Relaxed structures from a DFT study of an N dangling bond (backed by three Si) near the interface of Si3N4 on Si(111)

They can include metastable forms and reference structures, such as a clean host or a free molecule. Learned potentials proposed many of the starting structures, and made any amorphous part.

A reaction's end (H26N83Si172, charge +1), relaxed in r2SCAN:
281
Lattice="11.5491 0 0 0 13.3358 0 -0.9832 0.6514 26.3475" pbc="T T T"
Si 7.42 6.497 0.446
Si 1.604 3.39 0.48
Si 11.129 6.681 0.46
Si 3.61 6.928 0.554
Si 1.783 10.181 0.623
Si 11.207 0.311 0.725
Si 5.263 3.602 0.689
Si 5.693 10.219 0.707
Si 3.478 0.188 0.761
Si 9.314 10.239 0.907
Si 9.33 3.388 0.995
Si 7.482 0.186 1.141
Si 1.642 5.694 1.171
Si 11.315 9.005 1.226
Si 7.477 8.854 1.384
Si 3.691 9.11 1.441
Si 5.442 5.765 1.526
Si 1.568 12.395 1.488
Si 5.458 12.416 1.548
Si 3.482 2.387 1.567
Si 7.252 2.481 1.609
Si 9.322 5.669 1.601
Si 11.324 2.418 1.712
Si 9.427 12.419 1.795
Si 1.669 5.696 3.651
Si 11.324 9.02 3.69
Si 7.449 8.988 3.779
Si 3.633 9.061 3.798
Si 3.554 2.394 3.906
Si 7.382 2.428 3.94
Si 9.348 5.722 3.929
Si 5.509 5.754 3.881
Si 1.626 12.398 3.854
Si 5.48 12.419 3.882
Si 11.3 2.389 4.015
Si 9.423 12.396 4.071
Si 1.692 7.914 4.524
Si 3.566 4.63 4.627
Si 11.32 4.64 4.648
Si 9.404 7.963 4.614
Si 3.572 11.279 4.609
Si 7.422 11.256 4.595
Si 1.67 1.262 4.736
Si 5.486 1.297 4.712
Si 9.33 1.312 4.745
Si 7.418 4.635 4.714
Si 5.527 7.966 4.667
Si 11.332 11.211 4.677
Si 1.694 7.913 6.915
Si 3.593 11.279 6.949
Si -0.255 4.615 7.009
Si 3.588 4.606 7.009
Si 9.379 7.949 6.974
Si 5.518 7.962 7.015
Si -0.233 11.274 7.013
Si 7.412 11.287 6.962
Si 1.677 1.276 7.077
Si 5.513 1.297 7.055
Si 9.338 1.29 7.088
Si 7.442 4.624 7.051
Si 1.696 10.147 7.712
Si 9.354 10.185 7.708
Si 1.658 3.516 7.843
Si -0.231 6.836 7.753
Si 3.61 6.818 7.793
Si 7.441 6.851 7.791
Si 5.508 10.193 7.794
Si -0.259 13.518 7.836
Si 3.616 13.478 7.796
Si 5.535 3.523 7.862
Si 9.364 3.507 7.862
Si 7.412 13.498 7.867
Si 1.695 10.18 10.03
Si 9.347 10.188 10.025
Si -0.233 6.821 10.095
Si 7.417 6.834 10.136
Si 3.638 13.467 10.123
Si 1.645 3.522 10.212
Si 5.573 3.518 10.244
Si 9.348 3.48 10.235
Si 3.633 6.787 10.156
Si 5.507 10.196 10.151
Si -0.253 13.557 10.201
Si 7.402 13.494 10.257
Si -0.248 9.087 10.705
Si 3.619 2.367 10.832
Si 3.58 9.031 10.827
Si 7.459 9.069 10.848
Si 9.365 5.743 10.878
Si 1.703 12.4 10.865
Si 9.382 12.378 10.891
Si 1.693 5.761 10.997
Si -0.27 2.447 11.121
Si 5.559 5.732 11.119
Si 5.486 12.369 11.113
Si 7.456 2.362 11.177
Si -0.282 9.099 12.983
Si 3.61 2.355 13.122
Si 3.503 9.063 13.129
Si 9.351 5.82 13.19
Si 7.405 9.087 13.163
Si 9.38 12.355 13.209
Si 1.682 12.453 13.191
Si 1.779 5.826 13.37
Si -0.294 2.586 13.546
Si 5.414 12.33 13.542
Si 5.602 5.743 13.562
Si 7.476 2.322 13.651
Si 9.386 8.075 13.909
Si -0.182 11.272 13.893
Si 1.681 1.366 14.029
Si 1.56 8.101 14.037
Si 5.452 8.107 14.025
Si 7.467 11.254 14.037
Si 3.656 4.485 14.094
Si -0.234 5.074 14.223
Si 3.415 11.141 14.171
Si 9.563 1.079 14.323
Si 5.333 1.228 14.348
Si 7.673 4.689 14.39
H 7.646 11.056 15.503
N 9.715 8.224 15.596
N 5.396 8.702 15.642
N 0.177 11.253 15.614
N 1.965 1.438 15.729
N 3.518 3.881 15.684
N 1.077 8.473 15.714
H 7.093 2.164 15.793
N -0.498 5.877 15.806
N 3.031 10.488 15.793
N 9.858 13.584 15.858
N 4.788 1.24 16.061
N 8.127 4.846 16.072
H 9.17 8.865 16.16
Si 3.342 2.241 16.315
Si -0.363 7.648 16.316
H 6.125 8.333 16.251
Si 1.359 10.132 16.309
H 1.522 0.783 16.383
Si 4.308 9.593 16.639
H -0.304 3.144 16.676
Si 9.779 5.031 16.689
Si -0.567 12.399 16.674
N 7.153 2.269 16.804
N 10.262 3.361 16.808
Si 8.77 13.341 17.2
Si 7.106 3.964 17.27
Si 4.013 4.405 17.28
N 7.048 13.005 17.261
Si 5.957 1.155 17.383
N 5.623 4.635 17.47
H 3.174 7.672 17.497
H 3.55 12.468 17.592
H 1.975 5.446 17.678
N 5.217 10.588 17.683
N 9.68 11.893 17.654
N 0.657 13.091 17.731
N 3.619 8.54 17.783
N 3.255 2.872 17.885
H 8.698 7.886 17.882
N 2.92 5.528 18.038
N -0.426 8.122 17.965
N 1.044 10.451 18
Si 6.626 11.491 18.056
H 0.294 0.581 18.204
N 9.797 5.726 18.24
Si 9.625 2.713 18.263
N 9.377 1.038 18.423
N 7.848 10.332 18.535
N 3.244 12.207 18.524
N 8.16 3.626 18.644
Si 1.578 11.973 18.707
Si 9.715 7.323 18.831
H 10.221 5.131 18.938
N 5.133 1.437 19.011
Si 0.191 9.317 18.995
H 0.166 3.482 19.137
Si 9.257 11.167 19.121
Si 4.461 11.172 19.192
N 6.09 8.101 19.325
Si 4.417 8.392 19.288
N -0.614 2.897 19.409
H 7.34 1.045 19.547
Si 3.749 2.55 19.453
N 5.901 12.075 19.489
Si 7.359 9.182 19.674
Si 3.067 5.577 19.751
Si 8.705 0.643 19.942
H 1.671 1.593 19.923
N 10.375 10.106 19.961
N 3.703 7.126 20.137
H 10.566 7.23 20.067
Si 7.772 4.196 20.179
N 8.34 7.734 20.179
Si 5.587 13.589 20.17
N 4.043 4.144 20.272
N 6.56 5.403 20.302
N 1.251 9.028 20.34
N 4.127 9.827 20.269
N 8.611 12.301 20.294
N 1.506 11.986 20.439
N 2.43 1.965 20.488
Si 6.747 7.012 20.48
N 1.536 6.098 20.557
Si 2.209 7.684 20.838
Si 10.366 3.149 20.984
N 9.267 4.504 20.951
H 8.848 7.859 21.058
N 9.175 1.798 21.154
N 6.767 3.228 21.23
Si 5.486 4.387 21.226
N 7.151 9.928 21.202
N 4.373 12.951 21.267
Si 1.363 10.498 21.358
N 6.564 0.658 21.568
Si 2.767 12.514 21.619
Si 10.217 10.041 21.743
Si 7.739 11.515 21.688
N 0.33 3.893 21.785
Si 0.663 5.56 21.912
Si 7.61 1.956 21.963
Si 3.759 9.662 22.039
Si 2.046 1.961 22.201
N 6.399 7.353 22.166
N 2.727 10.945 22.344
N 2.737 8.255 22.387
Si 9.408 5.031 22.531
Si 6.559 8.976 22.542
N 0.144 10.399 22.495
N -0.83 6.157 22.583
N 9.126 11.118 22.559
Si 5.497 13.129 22.569
N 9.613 8.658 22.761
N 2.405 13.677 22.764
N 5.164 4.96 22.876
N 6.56 11.904 23.016
H 2.631 5.509 23.07
N 5.057 9.59 23.087
N 0.572 1.907 23.194
N 3.307 2.69 23.248
N 8.029 5.529 23.311
N 1.703 5.875 23.29
N 9.929 3.616 23.426
Si 6.413 6.113 23.383
Si 0.074 3.517 23.486
N 7.791 1.911 23.668
Si 10.486 7.453 23.663
Si 1.977 7.539 23.772
Si 8.902 9.895 23.764
Si 3.287 1.071 24.014
Si 4.365 3.845 24
N 4.952 13.903 24.009
N 7.283 9.523 24.078
Si 5.961 10.67 24.072
N 0.424 8.195 24.154
Si 0.185 9.935 24.156
Si 6.337 1.53 24.555
Si 9.097 2.669 24.586
Si 0.572 1.701 24.894
N 5.572 2.981 24.894
N 10.165 10.17 24.894
H 2.02 11.205 24.93
Si 8.328 5.706 24.99
H 3.904 8.006 24.963
N 9.66 6.871 25.142
N 0.623 3.481 25.164
H 6.263 3.662 25.208
N 6.704 6.441 25.161
N 2.969 7.666 25.173
N 1.13 10.835 25.243
H 10.126 11.121 25.243
H 4.956 12.275 25.219
H 3.321 5.556 25.311
N 2.151 0.987 25.38
N 10.331 1.466 25.358
N 3.842 4.69 25.39
N 5.088 11.276 25.391
N 8.511 4.04 25.6
H 7.647 13.325 25.591
H 8.129 11.289 25.826
N 7.059 0.769 25.86

A reaction's end (H26N83Si172, charge +1), relaxed in r2SCAN:
281
Lattice="11.5491 0 0 0 13.3358 0 -0.9832 0.6514 26.3475" pbc="T T T"
Si 1.61 3.389 0.498
Si 7.422 6.511 0.46
Si 11.139 6.687 0.483
Si 3.611 6.926 0.578
Si 11.22 0.312 0.733
Si 5.272 3.601 0.708
Si 1.788 10.187 0.684
Si 5.673 10.207 0.729
Si 3.49 0.19 0.776
Si 9.316 10.236 0.935
Si 9.341 3.386 1.002
Si 7.488 0.184 1.15
Si 1.64 5.688 1.185
Si 11.316 9.001 1.286
Si 7.467 8.856 1.392
Si 5.439 5.761 1.533
Si 3.681 9.096 1.475
Si 1.571 12.402 1.501
Si 3.482 2.385 1.576
Si 7.256 2.478 1.608
Si 9.316 5.666 1.597
Si 5.462 12.409 1.553
Si 11.322 2.412 1.721
Si 9.43 12.422 1.805
Si 1.669 5.692 3.67
Si 11.322 9.016 3.734
Si 7.446 8.985 3.796
Si 3.635 9.054 3.83
Si 3.556 2.391 3.919
Si 7.384 2.422 3.946
Si 5.511 5.75 3.894
Si 9.35 5.715 3.934
Si 1.629 12.399 3.872
Si 5.483 12.413 3.893
Si 11.304 2.383 4.029
Si 9.424 12.392 4.085
Si 1.69 7.904 4.542
Si 3.564 4.622 4.635
Si 9.394 7.95 4.625
Si 3.57 11.274 4.617
Si 7.419 11.251 4.603
Si 1.669 1.26 4.75
Si 5.483 1.29 4.713
Si 9.328 1.307 4.749
Si 7.415 4.627 4.716
Si 11.315 4.63 4.654
Si 5.524 7.955 4.682
Si 11.33 11.213 4.691
Si 1.693 7.908 6.935
Si -0.256 4.609 7.019
Si 3.588 4.602 7.021
Si 9.377 7.941 6.988
Si 5.517 7.956 7.033
Si -0.234 11.27 7.029
Si 3.591 11.276 6.96
Si 7.412 11.278 6.977
Si 1.678 1.272 7.093
Si 5.511 1.289 7.061
Si 9.336 1.284 7.097
Si 7.442 4.618 7.058
Si 1.689 10.143 7.718
Si 9.35 10.174 7.713
Si 1.654 3.511 7.847
Si -0.237 6.826 7.759
Si 3.604 6.809 7.801
Si 7.436 6.841 7.795
Si 5.498 10.185 7.8
Si -0.265 13.513 7.841
Si 3.61 13.47 7.802
Si 5.529 3.513 7.86
Si 9.357 3.499 7.863
Si 7.404 13.489 7.865
Si 1.69 10.175 10.04
Si 9.35 10.175 10.035
Si -0.231 6.814 10.105
Si 7.418 6.828 10.143
Si 3.633 13.461 10.134
Si 1.648 3.516 10.222
Si 5.569 3.509 10.245
Si 9.346 3.476 10.239
Si 3.63 6.782 10.168
Si 5.498 10.187 10.163
Si -0.256 13.547 10.21
Si 7.4 13.482 10.258
Si -0.253 9.073 10.711
Si 3.611 2.357 10.829
Si 3.56 9.021 10.83
Si 7.445 9.062 10.841
Si 9.357 5.736 10.868
Si 1.692 12.391 10.87
Si 9.37 12.363 10.878
Si 1.686 5.752 11.002
Si -0.278 2.439 11.109
Si 5.551 5.72 11.107
Si 5.475 12.359 11.113
Si 7.445 2.347 11.16
Si -0.278 9.077 12.999
Si 3.607 2.35 13.124
Si 3.484 9.043 13.141
Si 9.36 5.801 13.186
Si 7.399 9.078 13.161
Si 9.379 12.342 13.199
Si 1.675 12.449 13.205
Si 1.785 5.801 13.389
Si -0.292 2.566 13.54
Si 7.469 2.308 13.636
Si 5.599 5.729 13.553
Si 5.409 12.319 13.553
Si 9.364 8.041 13.874
Si -0.2 11.253 13.872
Si 1.667 1.361 14.021
Si 5.436 8.082 13.998
Si 7.453 11.242 14.028
Si 3.647 4.477 14.086
Si 1.535 8.057 14.058
Si -0.243 5.025 14.182
Si 3.397 11.124 14.158
Si 9.536 1.069 14.275
Si 5.317 1.214 14.331
Si 7.64 4.654 14.336
H 7.639 11.037 15.501
N 9.679 8.213 15.601
N 5.377 8.679 15.629
N 0.144 11.224 15.621
N 1.947 1.452 15.735
N 3.527 3.878 15.693
H 7.116 2.127 15.788
N -0.53 5.864 15.809
N 1.042 8.43 15.793
N 3.004 10.458 15.807
N 9.853 13.595 15.849
N 8.105 4.8 16.037
H 9.389 9.118 15.963
N 4.776 1.236 16.069
H 6.126 8.328 16.223
Si 3.334 2.241 16.309
Si -0.415 7.601 16.287
Si 1.336 10.112 16.288
H 1.538 0.766 16.372
H -0.289 3.139 16.642
Si 9.739 4.987 16.619
Si 4.296 9.564 16.618
Si -0.583 12.41 16.639
N 7.179 2.229 16.802
N 10.293 3.369 16.844
Si 8.762 13.391 17.18
Si 7.118 3.927 17.257
Si 4.032 4.387 17.277
N 7.047 13.009 17.261
Si 5.942 1.154 17.367
N 5.641 4.594 17.508
H 3.236 7.616 17.499
H 8.187 7.83 17.533
H 3.532 12.454 17.585
H 2.005 5.428 17.663
N 5.216 10.563 17.672
N 9.673 11.914 17.651
N 0.649 13.049 17.727
N 3.644 8.502 17.792
N 3.253 2.867 17.894
N 2.943 5.526 18.04
N 1.027 10.402 18.007
Si 6.602 11.504 18.013
N 10.851 8.145 18.054
H 0.321 0.556 18.193
N 9.616 5.774 18.153
Si 9.662 2.716 18.284
N 9.405 1.04 18.432
Si 9.281 7.383 18.381
N 7.845 10.349 18.532
N 3.233 12.172 18.515
N 8.181 3.601 18.642
Si 1.569 11.949 18.703
H 10.161 5.359 18.901
N 5.142 1.428 19.016
Si 0.208 9.283 18.977
Si 9.195 11.261 19.102
H 0.169 3.515 19.164
Si 4.459 11.154 19.173
Si 4.424 8.369 19.296
N -0.588 2.901 19.439
N 6.121 8.107 19.367
H 7.347 1.051 19.537
Si 3.758 2.542 19.452
N 5.9 12.055 19.478
Si 3.077 5.561 19.749
Si 7.3 9.265 19.69
Si 8.713 0.678 19.942
H 1.615 1.77 19.913
H 9.718 9.219 19.928
N 8.487 7.761 19.989
N 10.279 10.071 20.018
Si 7.789 4.166 20.173
N 3.716 7.111 20.158
Si 5.599 13.577 20.165
N 4.06 4.147 20.275
N 6.601 5.402 20.286
N 4.131 9.809 20.259
N 8.633 12.33 20.324
N 1.195 8.993 20.358
N 1.494 11.952 20.437
N 2.431 1.961 20.49
N 1.52 6.106 20.537
Si 6.81 7 20.471
Si 2.216 7.669 20.847
H 9.057 7.763 20.846
N 9.278 4.524 20.939
Si 10.38 3.166 21.013
N 9.18 1.816 21.159
N 6.767 3.219 21.229
Si 5.502 4.399 21.227
N 7.227 9.942 21.229
N 4.377 12.971 21.257
Si 1.388 10.484 21.382
N 6.607 0.612 21.566
Si 2.773 12.524 21.614
Si 7.728 11.579 21.735
N 0.335 3.924 21.793
Si 0.654 5.583 21.912
Si 10.207 10.144 21.906
Si 7.618 1.951 21.977
Si 3.781 9.644 22.034
N 6.543 7.356 22.14
Si 2.068 1.957 22.207
N 2.764 10.942 22.329
N 2.725 8.267 22.382
Si 9.422 5.045 22.529
N 10.693 6.235 22.512
N 0.172 10.464 22.532
Si 6.617 8.973 22.563
Si 5.486 13.14 22.576
N 9.1 11.212 22.655
N 9.603 8.735 22.797
N 2.423 13.673 22.77
N 5.183 4.991 22.865
N 6.507 11.88 23.02
H 2.584 5.472 23.135
N 5.086 9.536 23.065
N 0.593 1.918 23.186
N 3.329 2.696 23.241
N 8.052 5.512 23.326
N 1.672 5.899 23.294
N 9.952 3.622 23.406
Si 6.453 6.111 23.396
Si 0.1 3.524 23.496
N 7.815 1.903 23.67
Si 10.483 7.486 23.67
Si 1.977 7.552 23.79
Si 8.887 9.953 23.859
Si 3.295 1.08 24.031
Si 4.386 3.856 24.002
N 4.962 13.921 24.006
N 0.429 8.225 24.134
N 7.276 9.534 24.108
Si 5.922 10.649 24.088
Si 0.217 9.96 24.208
Si 6.358 1.535 24.565
Si 9.125 2.675 24.591
Si 0.583 1.705 24.899
N 5.605 2.995 24.866
N 10.194 10.2 24.921
Si 8.349 5.707 25.012
H 3.917 7.961 24.978
H 2.07 11.179 25.01
N 9.679 6.884 25.135
N 0.636 3.486 25.163
H 6.283 3.672 25.214
N 6.724 6.457 25.153
N 2.966 7.668 25.179
H 4.925 12.253 25.229
N 10.348 1.468 25.349
H 3.328 5.547 25.327
N 1.158 10.841 25.29
N 2.161 0.992 25.382
N 3.862 4.69 25.391
H 10.165 11.115 25.354
N 5.02 11.247 25.38
N 8.538 4.04 25.597
H 7.676 13.334 25.601
H 8.147 11.271 25.838
N 7.064 0.761 25.862

A reaction's end (H26N83Si172, charge +1), relaxed in r2SCAN:
281
Lattice="11.5491 0 0 0 13.3358 0 -0.9832 0.6514 26.3475" pbc="T T T"
Si 7.437 6.493 0.432
Si 1.61 3.381 0.487
Si 11.139 6.673 0.478
Si 3.626 6.93 0.556
Si 1.791 10.175 0.624
Si 11.208 0.3 0.732
Si 5.275 3.601 0.676
Si 5.699 10.208 0.693
Si 3.487 0.181 0.761
Si 9.318 10.235 0.909
Si 9.342 3.375 0.994
Si 7.485 0.182 1.141
Si 1.658 5.69 1.177
Si 11.322 9.004 1.225
Si 7.484 8.849 1.382
Si 3.7 9.108 1.449
Si 5.46 5.762 1.521
Si 1.577 12.391 1.494
Si 5.466 12.405 1.543
Si 3.498 2.385 1.565
Si 7.261 2.478 1.607
Si 9.33 5.66 1.607
Si 11.335 2.409 1.72
Si 9.429 12.413 1.8
Si 1.675 5.693 3.654
Si 11.326 9.017 3.691
Si 7.45 8.982 3.779
Si 3.635 9.059 3.803
Si 3.558 2.391 3.905
Si 7.383 2.425 3.939
Si 9.348 5.716 3.933
Si 5.514 5.751 3.878
Si 1.627 12.395 3.858
Si 5.483 12.412 3.879
Si 11.301 2.384 4.022
Si 9.422 12.39 4.076
Si 1.694 7.911 4.528
Si 3.572 4.627 4.631
Si 9.406 7.959 4.616
Si 7.423 11.249 4.6
Si 3.575 11.278 4.611
Si 1.675 1.261 4.741
Si 5.489 1.291 4.712
Si 9.33 1.307 4.749
Si 7.419 4.631 4.719
Si 11.324 4.637 4.651
Si 5.529 7.962 4.67
Si 11.334 11.207 4.682
Si 1.694 7.911 6.918
Si 3.592 11.281 6.948
Si -0.256 4.612 7.012
Si 3.588 4.603 7.014
Si 9.377 7.946 6.975
Si 5.514 7.959 7.019
Si -0.235 11.274 7.017
Si 7.409 11.281 6.969
Si 1.677 1.276 7.082
Si 5.511 1.292 7.056
Si 9.335 1.285 7.092
Si 7.44 4.62 7.055
Si 1.698 10.147 7.711
Si 9.355 10.182 7.713
Si -0.232 6.834 7.756
Si 3.607 6.815 7.8
Si 7.439 6.848 7.792
Si 5.5 10.19 7.799
Si -0.26 13.517 7.842
Si 3.614 13.476 7.802
Si 1.657 3.517 7.85
Si 5.532 3.518 7.866
Si 9.362 3.503 7.865
Si 7.408 13.492 7.871
Si 1.698 10.184 10.027
Si 9.347 10.184 10.03
Si -0.235 6.82 10.098
Si 7.411 6.832 10.136
Si 3.631 13.467 10.131
Si 1.64 3.522 10.222
Si 5.566 3.514 10.248
Si 9.343 3.475 10.236
Si 3.625 6.785 10.165
Si 5.491 10.194 10.156
Si -0.257 13.556 10.209
Si 7.395 13.486 10.261
Si -0.238 9.088 10.7
Si 3.612 2.366 10.84
Si 3.566 9.026 10.845
Si 7.446 9.07 10.838
Si 9.36 5.739 10.872
Si 1.698 12.399 10.877
Si 9.377 12.373 10.894
Si 1.685 5.761 11.013
Si -0.276 2.447 11.129
Si 5.553 5.729 11.119
Si 5.477 12.365 11.123
Si 7.449 2.354 11.175
Si -0.276 9.098 12.976
Si 3.599 2.354 13.131
Si 7.38 9.088 13.147
Si 9.336 5.81 13.183
Si 3.471 9.051 13.154
Si 9.372 12.348 13.211
Si 1.671 12.454 13.206
Si 1.763 5.822 13.394
Si 7.463 2.308 13.645
Si -0.305 2.586 13.558
Si 5.589 5.739 13.56
Si 5.397 12.322 13.556
Si 9.372 8.073 13.839
Si -0.192 11.267 13.9
Si 1.669 1.369 14.043
Si 5.434 8.101 14.027
Si 7.454 11.249 14.036
Si 3.645 4.484 14.101
Si 1.529 8.085 14.089
Si -0.259 5.077 14.229
Si 3.393 11.13 14.189
Si 9.552 1.073 14.321
Si 5.32 1.223 14.353
Si 7.651 4.667 14.371
N 9.707 8.278 15.521
H 7.641 11.039 15.5
N 5.384 8.697 15.643
N 0.158 11.241 15.623
N 1.957 1.446 15.742
N 3.52 3.885 15.693
H 7.093 2.159 15.797
N -0.549 5.898 15.819
N 1.038 8.45 15.785
N 3.003 10.466 15.808
N 9.854 13.59 15.86
N 8.115 4.807 16.048
H 9.27 9.071 15.976
N 4.782 1.243 16.067
H 6.124 8.341 16.248
Si 3.339 2.246 16.326
Si -0.442 7.662 16.319
Si 1.333 10.121 16.334
H 1.521 0.786 16.396
Si 4.299 9.582 16.649
H -0.268 3.193 16.701
Si 9.743 5.02 16.678
Si -0.576 12.401 16.678
N 7.159 2.255 16.809
N 10.298 3.389 16.854
Si 8.766 13.357 17.204
Si 7.116 3.944 17.277
Si 4.025 4.406 17.288
N 7.045 13.014 17.257
Si 5.953 1.152 17.385
H 8.28 7.785 17.381
N 5.636 4.622 17.48
H 3.201 7.652 17.518
H 3.514 12.459 17.586
H 1.991 5.429 17.688
N 5.208 10.597 17.671
N 9.674 11.908 17.663
N 0.654 13.075 17.734
N 3.628 8.53 17.801
N 3.259 2.881 17.895
N 2.934 5.533 18.047
N 10.819 8.195 17.993
N 0.992 10.417 18.019
Si 6.614 11.503 18.042
H 0.293 0.56 18.219
N 9.624 5.811 18.184
Si 9.661 2.712 18.292
N 9.39 1.04 18.433
Si 9.239 7.436 18.439
N 7.848 10.363 18.51
N 3.217 12.183 18.517
N 8.19 3.613 18.646
Si 1.554 11.946 18.719
N 5.134 1.439 19.012
H 10.053 5.357 18.98
Si 0.079 9.331 19.025
Si 9.243 11.196 19.135
H 0.167 3.511 19.181
Si 4.451 11.173 19.185
Si 4.418 8.395 19.315
N -0.579 2.878 19.441
N 6.08 8.132 19.367
Si 3.764 2.56 19.46
N 5.887 12.082 19.474
H 7.343 1.068 19.55
Si 7.376 9.204 19.642
Si 3.086 5.579 19.763
Si 8.701 0.653 19.947
H 1.667 1.664 19.91
N 8.433 7.798 19.912
N 10.357 10.15 19.993
H -0.494 6.941 20.119
Si 7.818 4.198 20.181
N 3.689 7.133 20.151
Si 5.572 13.587 20.172
N 4.081 4.16 20.267
N 6.633 5.426 20.277
N 1.194 8.994 20.333
N 4.098 9.841 20.266
N 8.6 12.318 20.314
Si 6.915 7.037 20.412
N 1.494 11.967 20.448
N 2.441 1.982 20.488
H 10.468 7.131 20.529
N 1.547 6.072 20.581
Si 2.193 7.681 20.84
N 9.321 4.517 20.946
Si 10.387 3.132 21.016
N 9.177 1.8 21.162
N 6.799 3.253 21.231
Si 5.532 4.429 21.204
N 7.184 9.934 21.183
N 4.366 12.935 21.266
Si 1.35 10.477 21.366
N 6.539 0.681 21.567
Si 2.757 12.507 21.622
Si 7.759 11.504 21.702
N 0.384 3.862 21.818
Si 10.198 9.998 21.764
Si 7.606 1.959 21.963
Si 0.724 5.527 21.969
Si 3.762 9.666 22.032
N 6.532 7.348 22.117
Si 2.041 1.977 22.201
N 2.721 8.273 22.382
N 2.719 10.94 22.353
Si 9.441 5.02 22.541
Si 6.603 8.967 22.509
N 0.137 10.369 22.505
N 9.134 11.099 22.585
Si 5.493 13.125 22.565
N -0.77 6.105 22.664
N 9.63 8.635 22.805
N 2.412 13.687 22.755
N 5.193 4.986 22.859
N 6.56 11.899 23.006
H 2.722 5.57 23.058
N 5.081 9.56 23.051
N 0.57 1.875 23.21
N 3.31 2.699 23.249
N 8.063 5.502 23.322
N 1.782 5.879 23.311
N 9.932 3.569 23.402
Si 6.465 6.127 23.352
Si 0.075 3.483 23.506
N 7.791 1.892 23.667
Si 10.504 7.436 23.694
Si 1.998 7.553 23.784
Si 8.914 9.877 23.79
Si 3.29 1.076 24.008
Si 4.383 3.859 23.981
N 4.951 13.897 24.01
N 7.287 9.513 24.074
Si 5.964 10.647 24.052
N 0.442 8.182 24.188
Si 0.187 9.922 24.167
Si 6.335 1.524 24.552
Si 9.098 2.643 24.582
Si 0.574 1.673 24.905
N 5.585 2.988 24.875
N 10.173 10.169 24.923
H 2.03 11.192 24.931
Si 8.345 5.692 24.998
H 3.939 8.007 24.976
N 6.727 6.442 25.149
N 0.62 3.462 25.175
H 6.286 3.663 25.181
N 9.673 6.856 25.169
N 2.994 7.693 25.181
N 1.136 10.833 25.246
H 4.937 12.248 25.192
H 3.304 5.539 25.307
H 10.138 11.129 25.251
N 2.16 0.977 25.382
N 10.331 1.444 25.365
N 3.858 4.694 25.379
N 5.079 11.25 25.369
N 8.532 4.023 25.6
H 7.639 13.319 25.588
H 8.127 11.286 25.829
N 7.06 0.769 25.86
